Relaxed structures from a DFT study of an N vacancy near the interface of amorphous Al2O3 on amorphous Si3N4

They can include metastable forms and reference structures, such as a clean host or a free molecule. Learned potentials proposed many of the starting structures, and made any amorphous part.

A periodic cell (Al52N71O78Si54, charge +2, net moment 1 μB), relaxed in HSE06:
255
Lattice="11 0 0 0 11 0 0 0 22.616" pbc="T T T"
Si 5.88 0.861 0.075
Si 0.818 3.288 0.104
N 4.428 4.973 0.324
Si 0.812 6.21 0.27
N 0.015 10.31 0.275
O 0.023 4.749 0.354
N 10.721 1.984 0.472
O 0.022 7.588 0.529
Al 1.962 9.922 0.563
Si 10.1 8.923 0.688
Si 5.902 4.387 0.83
N 2.306 3.25 0.919
O 8.629 0.571 1.026
Si 3.201 1.75 1.067
Al 8.959 2.346 1.139
N 1.976 0.62 1.162
N 2.145 6.081 1.278
Si 0.33 0.639 1.441
Si 3.101 4.675 1.398
Si 3.258 7.385 1.422
N 6.938 9.099 1.523
N 8.701 6.088 1.631
N 6.189 0.686 1.728
N 2.459 8.796 1.932
Si 7.573 10.708 1.988
N 9.472 9.067 2.235
N 6.407 4.75 2.382
N 4.625 7.061 2.446
N 4.06 1.885 2.536
Si 8.575 7.561 2.608
Si 5.811 8.376 2.622
N 8.82 3.211 2.747
Si 8.138 4.796 2.685
Si 4.988 0.477 2.995
N 3.682 4.513 3.032
N 10.949 0.339 3.081
N 4.8 9.688 3.053
Si 5.064 5.525 3.25
N 7.045 7.484 3.406
Si 3.143 9.396 3.406
Si 9.725 10.176 3.584
N 8.131 10.865 3.628
Si 3.369 2.939 3.734
N 2.787 0.014 3.876
N 1.677 2.549 3.962
N 9.478 7.274 4
Si 1.301 0.891 4.067
N 0.339 4.955 4.082
N 5.65 0.77 4.52
Si 8.863 3.18 4.5
N 8.421 5.032 4.458
Si 10.167 5.894 4.656
N 5.695 5.665 4.836
Si 7.234 6.449 4.765
Si 7.249 0.496 4.99
Si 0.71 3.625 4.971
N 2.773 8.849 5.076
N 10.047 9.553 5.152
N 7.684 2.251 5.314
N 4.035 2.818 5.343
N 10.242 2.852 5.515
Si 9.34 8.022 5.564
Si 2.704 10.543 5.57
N 1.147 0.293 5.687
Si 4.905 1.417 5.885
N 7.659 7.509 6.018
N 10.289 6.746 6.168
N 7.224 10.349 6.336
Si 10.873 10.462 6.372
N 1.51 3.779 6.492
Si 5.198 5.569 6.461
Si 2.963 7.884 6.46
N 3.815 0.317 6.591
Si 3.176 3.478 6.689
N 4.637 7.281 6.72
Si 7.173 2.944 6.836
N 9.737 0.555 7.05
N 3.782 4.993 7.061
Si 7.2 8.707 7.101
N 6.051 1.665 7.178
Si 10.039 2.216 7.185
N 1.854 6.783 7.219
N 6.278 4.419 7.283
Si 0.174 6.551 7.551
N 0.447 9.465 7.629
Si 8.369 10.739 7.555
N 8.796 9.05 7.683
N 8.62 2.921 7.832
N 3.194 9.026 7.821
N 3.498 2.56 8.114
Si 0.884 3.967 8.116
Si 3.528 0.865 8.196
Si 2.928 5.883 8.243
Si 4.557 8.044 8.24
N 10.693 5.109 8.433
N 0.264 2.425 8.46
N 6.188 8.466 8.566
Si 10.169 8.895 8.633
Si 1.833 9.685 8.629
N 2.05 0.355 8.802
Si 6.265 1.143 8.822
N 10.673 7.392 8.957
N 7.62 0.082 9.062
Si 6.028 4.1 9.05
N 2.144 4.636 9.065
N 4.768 0.504 9.352
N 3.823 6.926 9.389
Si 8.281 3.281 9.486
N 6.693 2.584 9.569
Si 3.26 3.465 9.582
N 7.49 4.845 9.606
Si 1.19 1.572 9.66
Si 10.589 6.051 9.929
N 4.658 4.344 10.015
N 9.925 9.794 10.012
Si 6.2 8.475 10.303
N 1.619 9.188 10.268
Si 8.394 10.357 10.447
N 2.346 2.474 10.611
Al 3.074 8.15 10.705
N 9.349 3.103 10.812
Si 7.665 5.779 10.92
O 9.231 6.174 10.93
O 6.301 6.791 10.868
N 4.708 9.138 10.855
Si 4.603 10.882 10.919
N 0.276 0.877 10.951
Al 4.575 5.848 11.04
O 0.725 5.943 11.043
Si 0.32 10.093 10.966
N 7.482 9.079 11.22
Si 9.849 1.637 11.558
N 8.679 0.456 11.685
O 3.297 0.134 11.957
O 3.449 6.934 11.956
N 5.715 0.456 12.085
Al 2.66 1.797 12.285
Al 9.243 4.072 12.379
O 7.676 5.029 12.468
O 0.067 9.707 12.479
Al 0.937 5.836 12.741
O 4.982 5.207 12.832
Al 7.368 0.31 12.886
O 4.007 2.788 13.049
Al 7.301 8.478 12.992
O 9.822 2.382 13.178
O 1.98 4.474 13.324
O 10.561 4.758 13.253
Al 4.707 10.276 13.329
Al 5.383 1.787 13.372
Al 4.315 7.274 13.492
O 6.185 7.255 13.538
O 1.42 1.754 13.663
O 1.097 7.221 13.699
Al 9.93 9.736 13.709
O 8.887 8.274 13.818
O 7.112 1.811 13.903
Al 0.61 3.403 13.888
Al 3.672 4.43 13.884
Al 6.515 5.51 13.865
O 3.961 8.888 13.924
O 6.631 9.87 13.911
O 8.748 10.924 14.258
O 4.617 0.608 14.464
Al 8.797 1.738 14.787
O 3.769 6.191 14.783
Al 1.002 0.532 14.943
Al 0.872 8.198 15.029
O 0.207 9.854 14.964
O 6.019 4.308 15.21
O 7.884 5.977 15.189
Al 8.844 7.431 15.417
O 10.518 1.318 15.645
O 8.769 3.377 15.598
O 3.437 3.681 15.573
Al 7.455 10.241 15.557
O 0.574 3.675 15.678
O 2.418 0.07 15.83
O 10.55 7.313 15.988
Al 4.223 0.24 16.129
O 2.178 8.293 16.198
Al 7.514 4.551 16.264
Al 3.147 6.82 16.267
O 8.17 0.806 16.447
Al 4.973 3.431 16.445
O 8.164 8.797 16.362
Al 2.06 3.89 16.621
O 6.024 10.59 16.576
Al 10.138 3.428 16.695
O 4.882 1.725 16.842
O 1.879 5.667 16.855
Al 9.947 0.645 17.206
Al 0.205 6.199 17.178
Al 2.169 9.84 17.214
Al 6.604 1.273 17.296
O 6.816 3.101 17.361
O 9.845 5.054 17.443
O 4.279 6.806 17.619
O 3.853 10.194 17.584
O 0.846 0.273 17.818
O 6.912 5.521 17.789
O 4.521 4.093 18.048
O 9.866 2.257 18.058
O 1.749 2.994 18.081
O 9.639 10.168 18.121
Al 8.237 8.958 18.248
Al 5.945 6.887 18.326
O 6.407 8.558 18.34
Al 5.405 10.055 18.441
O 1.405 8.982 18.588
Al 6.283 4.101 18.801
O 8.915 7.414 18.849
O 6.604 0.469 18.915
O 0.411 6.357 18.948
Al 1.496 1.507 18.969
Al 3.658 6.102 19.16
Al 0.131 10.063 19.15
Al 9.582 5.782 19.281
Al 3.771 3.259 19.497
O 3.132 1.559 19.733
Al 9.318 2.815 19.664
O 7.804 3.725 19.796
O 2.759 4.737 19.776
O 10.327 4.246 19.867
O 5.292 6.094 19.865
Al 1.221 7.698 19.9
O 3.03 7.539 19.977
O 8.145 9.559 20.056
O 4.607 10.035 20.066
O 0.592 0.514 20.227
Al 1.026 4.733 20.241
O 5.393 3.435 20.251
O 10.824 8.742 20.409
Al 7.505 0.248 20.482
O 9.119 1.246 20.585
Al 9.159 8.117 20.582
Al 3.632 0.291 20.913
O 9.114 6.306 21.027
O 1.142 3.191 21.139
Al 4.029 8.633 21.06
Al 6.908 3.435 21.342
O 1.101 6.264 21.263
O 5.898 7.93 21.48
Al 10.517 0.713 21.621
O 6.832 1.721 21.64
O 2.768 9.846 21.625
Al 5.198 6.299 21.769
O 6.502 10.523 21.855
O 6.749 5.269 22.147
O 8.81 8.633 22.291
N 4.247 1.18 22.407
Al 7.001 8.927 22.365
O 8.443 3.608 22.537
Al 8.668 5.418 22.522
O 3.811 7.534 22.479

A periodic cell (Al52N71O78Si54, charge +1), relaxed in HSE06:
255
Lattice="11 0 0 0 11 0 0 0 22.616" pbc="T T T"
Si 0.865 6.165 0.134
Si 5.834 1.199 0.166
O 0.075 4.697 0.208
N 4.509 4.864 0.262
N 10.819 1.904 0.417
N 0.157 10.207 0.442
O 0.025 7.494 0.501
Si 5.962 4.166 0.72
Si 10.165 8.858 0.728
Al 2.047 9.876 0.724
N 2.305 3.233 0.788
O 8.662 0.589 1.072
Si 3.191 1.762 1.062
Al 9.08 2.321 1.112
N 2.181 6.022 1.178
N 2.032 0.592 1.295
Si 3.15 4.629 1.298
N 6.891 9.242 1.321
Si 3.294 7.313 1.387
Si 0.381 0.61 1.514
N 8.779 6.02 1.695
N 6.155 0.758 1.766
Si 7.524 10.762 1.946
N 2.486 8.677 2.011
N 6.451 4.604 2.296
N 4.715 7.017 2.327
N 9.553 8.945 2.287
Si 5.851 8.406 2.443
N 4.058 1.915 2.527
Si 8.643 7.491 2.629
N 8.905 3.142 2.739
Si 8.166 4.7 2.682
Si 4.941 0.47 3.005
N 3.7 4.511 2.969
N 4.827 9.668 3.007
N 10.951 0.317 3.135
Si 5.135 5.481 3.145
N 7.058 7.541 3.281
Si 3.199 9.341 3.426
Si 9.713 10.123 3.586
N 8.112 10.803 3.599
Si 3.381 2.964 3.719
N 2.851 10.989 3.887
N 1.69 2.542 3.963
Si 1.342 0.869 4.073
N 9.285 7.177 4.144
N 0.347 4.981 4.162
N 5.637 0.738 4.523
Si 8.894 3.11 4.489
N 8.426 4.928 4.464
N 5.745 5.687 4.749
Si 10.107 5.828 4.744
Si 7.301 6.512 4.665
Si 7.242 0.451 4.958
Si 0.725 3.611 4.985
N 2.806 8.822 5.084
N 10.049 9.501 5.152
N 7.712 2.182 5.301
N 4.045 2.805 5.333
N 10.27 2.81 5.52
Si 2.744 10.511 5.58
N 1.184 0.251 5.684
Si 9.279 8.023 5.692
Si 4.914 1.404 5.883
N 7.579 7.503 6.016
N 10.242 6.718 6.236
N 7.224 10.326 6.324
Si 10.896 10.422 6.346
Si 5.242 5.552 6.384
N 1.529 3.747 6.509
Si 2.977 7.848 6.456
N 3.837 0.297 6.604
Si 3.198 3.461 6.688
N 4.652 7.259 6.706
Si 7.199 2.908 6.812
N 9.765 0.514 7.041
N 3.825 4.977 7.027
Si 7.149 8.699 7.095
N 6.061 1.647 7.171
Si 10.063 2.177 7.184
N 6.305 4.388 7.239
N 1.866 6.745 7.21
Si 8.388 10.704 7.523
Si 0.192 6.521 7.575
N 8.814 8.988 7.611
N 0.46 9.424 7.612
N 8.641 2.882 7.824
N 3.2 8.996 7.815
N 3.516 2.537 8.116
Si 0.903 3.937 8.129
Si 3.543 0.843 8.206
Si 2.962 5.849 8.22
Si 4.563 8.012 8.231
N 0.279 2.393 8.471
N 10.716 5.081 8.461
N 6.181 8.46 8.571
Si 10.176 8.861 8.609
Si 1.84 9.659 8.62
N 2.062 0.328 8.806
Si 6.275 1.116 8.809
N 7.625 0.036 9.027
Si 6.047 4.074 9.014
N 10.699 7.373 8.979
N 2.176 4.612 9.057
N 4.781 0.483 9.365
N 3.833 6.898 9.377
Si 8.297 3.256 9.476
N 6.711 2.557 9.553
Si 3.279 3.436 9.586
N 7.509 4.821 9.576
Si 1.203 1.541 9.675
Si 10.597 6.03 9.949
N 4.683 4.318 9.995
N 9.915 9.795 9.958
Si 6.189 8.454 10.305
N 1.615 9.158 10.254
Si 8.388 10.337 10.428
N 2.355 2.454 10.623
Al 3.072 8.123 10.693
N 9.356 3.081 10.815
O 6.305 6.762 10.843
Si 7.67 5.75 10.897
O 9.225 6.18 10.919
N 4.699 9.114 10.859
Si 0.304 10.051 10.943
Si 4.587 10.86 10.937
N 0.281 0.839 10.963
Al 4.576 5.814 11.032
O 0.724 5.903 11.068
N 7.475 9.066 11.208
Si 9.847 1.608 11.556
N 8.656 0.445 11.66
O 3.265 0.114 11.936
O 3.44 6.903 11.937
N 5.681 0.435 12.121
Al 2.651 1.766 12.309
Al 9.231 4.021 12.407
O 7.666 4.99 12.437
O 10.987 9.589 12.415
O 4.96 5.172 12.808
Al 0.936 5.796 12.768
Al 7.356 0.302 12.882
Al 7.291 8.468 12.982
O 3.987 2.763 13.099
O 9.822 2.334 13.177
O 10.558 4.715 13.265
Al 5.348 1.747 13.432
O 1.978 4.435 13.355
Al 4.719 10.236 13.372
O 6.16 7.241 13.484
Al 4.296 7.251 13.473
O 1.423 1.703 13.709
O 1.125 7.183 13.719
Al 9.93 9.718 13.703
Al 6.489 5.49 13.818
O 8.869 8.267 13.808
O 7.082 1.774 13.92
Al 0.61 3.358 13.91
Al 3.672 4.403 13.935
O 3.925 8.856 13.918
O 6.608 9.852 13.905
O 8.739 10.902 14.243
O 4.494 0.572 14.489
Al 8.792 1.707 14.821
O 3.802 6.161 14.778
O 0.261 9.852 14.891
Al 0.984 0.528 15.038
Al 0.866 8.187 15.025
O 7.856 5.965 15.095
O 5.956 4.279 15.168
Al 8.804 7.419 15.398
O 8.736 3.41 15.497
Al 7.452 10.25 15.561
O 10.491 1.254 15.711
O 0.536 3.573 15.69
O 3.378 3.681 15.669
O 10.51 7.373 15.967
O 2.32 0.125 16.102
Al 4.242 0.253 16.198
Al 7.466 4.566 16.192
Al 3.093 6.759 16.238
O 2.183 8.271 16.199
O 8.096 8.759 16.348
O 8.151 0.849 16.413
Al 4.943 3.46 16.497
O 6.021 10.656 16.503
O 1.749 5.68 16.628
Al 10.053 3.543 16.653
Al 1.959 3.926 16.685
O 4.895 1.755 16.872
Al 0.143 6.261 17.182
Al 9.887 0.781 17.345
Al 6.624 1.307 17.29
Al 2.303 9.713 17.257
O 6.831 3.183 17.38
O 9.763 5.152 17.376
O 6.797 5.662 17.585
O 4.152 6.811 17.646
O 3.95 10.111 17.591
O 9.561 2.454 17.97
O 4.556 4.139 18.099
O 9.514 10.183 18.097
Al 5.842 6.961 18.234
Al 8.185 8.935 18.239
O 0.46 0.78 18.347
O 1.466 3.407 18.308
O 6.362 8.596 18.329
O 1.296 9.245 18.582
Al 5.428 10.114 18.576
O 6.738 0.394 18.844
Al 6.299 4.312 18.752
O 0.725 6.413 18.822
O 8.926 7.431 18.884
Al 3.644 6.223 19.283
Al 10.955 10.272 19.28
Al 1.459 1.889 19.395
Al 9.186 5.744 19.402
Al 9.158 3.131 19.506
Al 3.989 3.365 19.64
O 7.888 4.457 19.643
O 3.252 1.781 19.667
O 10.309 4.412 19.82
O 5.345 6.157 19.844
Al 1.24 7.803 19.84
Al 1.075 4.781 19.906
O 2.921 4.789 19.945
O 3.052 7.724 19.966
O 4.545 10.17 20.13
O 5.669 3.405 20.214
O 7.964 9.442 20.185
Al 7.907 0.307 20.298
O 8.1 2.109 20.444
O 10.845 8.772 20.413
O 9.784 0.271 20.459
Al 9.205 8.144 20.641
O 1.401 0.508 20.681
Al 3.342 0.349 20.921
O 1.072 3.125 20.913
O 1.126 6.276 21.148
O 9.088 6.394 21.132
Al 4.105 8.704 21.136
Al 7.153 3.413 21.257
O 5.9 8.094 21.485
Al 10.95 0.483 21.697
O 6.755 0.153 21.777
Al 5.302 6.347 21.834
O 2.918 9.793 21.864
Al 7.086 9.264 22.107
O 6.819 5.224 22.161
O 8.89 8.744 22.315
N 4.202 1.258 22.365
O 3.868 7.441 22.445
O 8.559 3.617 22.542
Si 0.839 3.245 22.554
Al 8.695 5.438 22.576

A periodic cell (Al52N71O78Si54, net moment 1 μB), relaxed in HSE06:
255
Lattice="11 0 0 0 11 0 0 0 22.616" pbc="T T T"
Si 5.889 1.091 0.067
Si 0.855 6.17 0.146
O 0.095 4.691 0.218
N 4.491 4.973 0.244
N 10.792 1.926 0.412
N 0.131 10.221 0.433
O 0.019 7.511 0.502
Si 6.017 4.449 0.683
Si 10.141 8.868 0.701
Al 2.022 9.885 0.727
N 2.339 3.224 0.771
O 8.666 0.589 1.083
Si 3.21 1.731 1.053
Al 9.038 2.343 1.112
N 2.177 6.036 1.188
N 2.001 0.604 1.299
Si 3.161 4.64 1.275
Si 3.288 7.328 1.418
N 6.899 9.172 1.371
Si 0.35 0.624 1.506
N 6.159 0.702 1.722
N 8.823 6.024 1.684
Si 7.533 10.732 1.944
N 2.475 8.696 2.027
N 6.448 4.681 2.326
N 9.509 8.986 2.253
N 4.684 7.025 2.404
N 4.055 1.875 2.537
Si 5.855 8.375 2.507
Si 8.663 7.486 2.622
N 8.884 3.167 2.748
Si 8.168 4.739 2.669
Si 4.984 0.46 2.977
N 3.697 4.489 2.956
N 4.835 9.657 3.049
N 10.93 0.33 3.132
Si 5.11 5.473 3.168
N 7.087 7.498 3.324
Si 3.195 9.345 3.439
Si 9.705 10.134 3.576
N 8.103 10.805 3.606
Si 3.377 2.941 3.705
N 2.812 10.973 3.896
N 1.685 2.53 3.966
Si 1.325 0.861 4.066
N 0.362 4.956 4.148
N 9.452 7.225 4.071
N 5.641 0.747 4.516
Si 8.882 3.137 4.491
N 8.428 4.982 4.46
Si 10.147 5.845 4.71
Si 7.25 6.458 4.696
N 5.711 5.657 4.784
Si 7.241 0.456 4.961
Si 0.723 3.595 4.986
N 2.792 8.822 5.102
N 10.039 9.524 5.154
N 7.702 2.203 5.306
N 4.035 2.803 5.333
N 10.255 2.821 5.527
Si 9.322 8.005 5.614
Si 2.719 10.516 5.581
N 1.165 0.27 5.695
Si 4.905 1.4 5.874
N 7.623 7.492 5.993
N 10.256 6.713 6.224
N 7.221 10.324 6.326
Si 5.217 5.542 6.413
Si 10.883 10.433 6.355
N 1.518 3.741 6.515
Si 2.971 7.851 6.468
N 3.825 0.297 6.602
Si 3.186 3.452 6.688
N 4.644 7.251 6.715
Si 7.187 2.91 6.82
N 3.803 4.967 7.046
N 9.751 0.52 7.054
Si 7.18 8.685 7.081
N 6.052 1.645 7.172
Si 10.05 2.182 7.189
N 1.862 6.748 7.224
N 6.292 4.389 7.258
Si 8.375 10.705 7.535
Si 0.184 6.523 7.574
N 8.802 9.003 7.645
N 0.458 9.431 7.614
N 8.63 2.886 7.833
N 3.201 8.995 7.83
N 3.506 2.536 8.121
Si 0.894 3.938 8.134
Si 3.537 0.842 8.205
Si 2.949 5.849 8.235
Si 4.566 8.011 8.237
N 0.268 2.396 8.479
N 10.708 5.084 8.463
N 6.191 8.444 8.558
Si 10.172 8.867 8.611
Si 1.837 9.66 8.624
N 2.056 0.33 8.809
Si 6.266 1.117 8.812
N 7.616 0.046 9.037
Si 6.041 4.073 9.029
N 10.695 7.377 8.977
N 2.163 4.612 9.069
N 4.774 0.484 9.365
N 3.833 6.894 9.383
Si 8.29 3.252 9.487
N 6.702 2.556 9.561
Si 3.271 3.436 9.59
N 7.505 4.817 9.588
Si 1.198 1.543 9.679
N 4.674 4.317 10.003
Si 10.592 6.036 9.95
N 9.92 9.803 9.96
Si 6.198 8.451 10.293
N 1.615 9.159 10.258
Si 8.389 10.338 10.428
N 2.349 2.456 10.629
Al 3.078 8.129 10.694
N 9.35 3.08 10.823
O 6.306 6.761 10.843
N 4.707 9.115 10.844
Si 7.672 5.751 10.904
O 9.22 6.197 10.914
Si 0.305 10.054 10.947
Si 4.588 10.861 10.938
N 0.281 0.842 10.97
Al 4.575 5.816 11.037
O 0.718 5.904 11.07
N 7.482 9.06 11.199
Si 9.847 1.607 11.564
N 8.657 0.443 11.662
O 3.264 0.118 11.925
O 3.441 6.909 11.938
N 5.684 0.44 12.12
Al 2.656 1.768 12.314
Al 9.232 4.009 12.424
O 7.673 4.988 12.439
O 10.985 9.589 12.415
O 4.964 5.181 12.806
Al 0.946 5.795 12.769
Al 7.361 0.31 12.886
Al 7.303 8.467 12.975
O 3.993 2.771 13.098
O 9.818 2.33 13.182
O 10.57 4.708 13.264
Al 5.351 1.755 13.438
O 1.993 4.443 13.369
Al 4.747 10.237 13.382
Al 4.309 7.25 13.47
O 6.172 7.241 13.479
O 1.429 1.706 13.711
O 1.129 7.192 13.704
Al 9.933 9.72 13.708
Al 6.496 5.489 13.822
O 8.879 8.263 13.798
O 7.086 1.778 13.922
Al 0.628 3.364 13.926
O 3.938 8.858 13.903
O 6.62 9.852 13.891
Al 3.692 4.406 13.957
O 8.744 10.906 14.244
O 4.485 0.578 14.479
Al 8.798 1.71 14.844
O 3.815 6.17 14.779
O 0.27 9.857 14.884
Al 0.989 0.532 15.049
Al 0.871 8.19 15.017
O 5.95 4.267 15.146
O 7.866 5.954 15.083
Al 8.813 7.41 15.392
O 8.745 3.413 15.514
Al 7.47 10.257 15.558
O 10.495 1.256 15.714
O 0.546 3.559 15.699
O 3.395 3.692 15.687
O 10.52 7.379 15.954
O 2.328 0.123 16.102
Al 4.25 0.249 16.192
Al 7.45 4.559 16.194
Al 3.093 6.761 16.236
O 2.186 8.274 16.186
O 8.105 8.758 16.322
O 8.158 0.854 16.421
O 6.028 10.679 16.45
Al 4.959 3.458 16.537
O 1.746 5.685 16.6
Al 10.065 3.543 16.681
Al 1.965 3.934 16.693
O 4.871 1.747 16.89
Al 0.16 6.284 17.189
Al 6.613 1.297 17.29
Al 2.319 9.709 17.255
Al 9.903 0.794 17.36
O 6.793 3.178 17.363
O 9.807 5.16 17.366
O 6.747 5.659 17.527
O 4.133 6.812 17.647
O 3.978 10.078 17.556
O 9.558 2.457 17.996
O 9.57 10.168 18.04
O 4.555 4.141 18.136
Al 5.834 6.96 18.209
Al 8.224 8.916 18.211
O 0.482 0.785 18.342
O 1.469 3.42 18.307
O 6.365 8.589 18.285
O 1.336 9.242 18.593
Al 5.421 10.089 18.593
O 6.723 0.365 18.832
Al 6.313 4.334 18.8
O 0.779 6.407 18.821
O 9.006 7.403 18.799
Al 9.221 5.724 19.348
Al 3.657 6.196 19.282
Al 10.976 10.264 19.269
Al 1.455 1.909 19.398
Al 9.095 3.152 19.537
O 7.93 4.5 19.495
O 3.245 1.792 19.678
Al 4.005 3.363 19.678
O 10.324 4.39 19.824
O 5.367 6.147 19.821
Al 1.079 4.777 19.92
Al 1.268 7.792 19.86
O 2.927 4.781 19.973
O 3.078 7.694 19.992
O 8.051 9.386 20.033
O 4.479 10.19 20.102
O 5.689 3.397 20.249
Al 7.921 0.217 20.276
O 9.792 0.234 20.442
O 8.091 2.044 20.436
O 10.873 8.763 20.407
Al 9.234 8.124 20.583
O 1.384 0.53 20.68
Al 3.301 0.357 20.922
O 1.088 3.124 20.919
O 9.12 6.392 21.08
Al 4.072 8.747 21.132
O 1.128 6.282 21.16
O 5.852 8.163 21.391
Al 6.945 2.939 21.513
Al 10.934 0.496 21.688
O 6.778 10.904 21.73
Al 5.286 6.457 21.815
O 2.835 9.784 21.835
Al 7.064 9.169 22.171
O 8.873 8.729 22.27
N 4.2 1.164 22.381
O 6.815 5.663 22.351
Al 8.62 5.492 22.531
O 3.897 7.533 22.506
Si 0.854 3.245 22.557
O 8.445 3.646 22.555
